Relaxed structures: P63/m Si3N4(10-10) on I4mm BaSrTi2O6(100) [perovskite (110)]

2 cells of Si3N4(10-10) on 1 of BaSrTi2O6(100), with [0001] along [010]; the film is strained by +4.4% and −3.9% in the plane and −0.8% along its normal. The learned potential PET-MAD placed the film on the substrate, for up to three pairs of terminations. DFT then relaxed up to 6 Å on each side of the interface, with the rest of the substrate held and the rest of the film rigid, and the same atoms of each slab alone.

The strained slab of P63/m Si3N4(10-10) alone (48 N and 36 Si atoms), relaxed in r2SCAN+rVV10:
84
Lattice="5.5771 0 0 0 7.928 0 0 0 30.72" pbc="T T F"
N 0.199 1.207 6.595
N 2.987 1.207 6.595
N 1.593 3.705 6.838
N 4.381 3.705 6.838
Si 1.593 5.344 6.815
Si 4.381 5.344 6.815
N 0.198 6.234 6.771
N 2.987 6.234 6.771
Si 0.198 2.687 7.252
Si 2.987 2.686 7.252
Si 0.199 7.907 7.653
Si 2.987 7.906 7.653
N 1.593 7.669 8.643
N 4.381 7.669 8.643
N 0.198 2.699 9.014
N 2.986 2.699 9.014
Si 1.592 2.659 9.995
Si 4.381 2.659 9.995
Si 1.593 7.54 10.368
Si 4.381 7.54 10.368
N 0.199 6.638 10.819
N 2.987 6.638 10.819
N 1.593 4.138 10.94
N 4.381 4.138 10.94
N 1.591 1.237 11.024
N 4.38 1.237 11.024
Si 0.198 5.007 11.442
Si 2.987 5.007 11.442
Si 1.592 1.436 12.753
Si 4.38 1.436 12.753
N 0.2 5.209 13.164
N 2.988 5.209 13.164
N 0.198 2.312 13.252
N 2.986 2.312 13.252
N 1.601 7.73 13.384
N 4.39 7.73 13.384
Si 0.206 6.825 13.829
Si 2.995 6.825 13.829
Si 0.195 3.795 14.192
Si 2.984 3.795 14.192
N 1.589 3.785 15.173
N 4.377 3.785 15.173
N 0.204 6.626 15.547
N 2.993 6.626 15.547
Si 1.599 6.615 16.528
Si 4.387 6.615 16.528
Si 1.588 3.582 16.892
Si 4.376 3.582 16.892
N 0.193 2.675 17.331
N 2.981 2.675 17.331
N 1.592 0.167 17.474
N 4.381 0.167 17.474
N 1.592 5.2 17.555
N 4.38 5.2 17.555
Si 0.198 1.044 17.968
Si 2.987 1.044 17.968
Si 1.592 5.4 19.278
Si 4.38 5.4 19.278
N 0.198 1.243 19.697
N 2.987 1.243 19.697
N 0.198 6.269 19.783
N 2.986 6.269 19.783
N 1.591 3.768 19.906
N 4.379 3.768 19.906
Si 0.197 2.866 20.342
Si 2.985 2.866 20.342
Si 0.197 7.75 20.716
Si 2.986 7.75 20.716
N 1.591 7.715 21.701
N 4.38 7.715 21.701
N 0.196 2.712 22.07
N 2.985 2.712 22.07
Si 1.591 2.517 23.055
Si 4.379 2.517 23.055
Si 1.591 7.708 23.454
Si 4.38 7.708 23.454
N 1.593 4.186 23.923
N 4.381 4.186 23.923
Si 0.199 5.07 23.926
Si 2.987 5.07 23.926
N 0.197 6.707 23.886
N 2.985 6.707 23.886
N 1.586 1.274 24.124
N 4.375 1.274 24.124
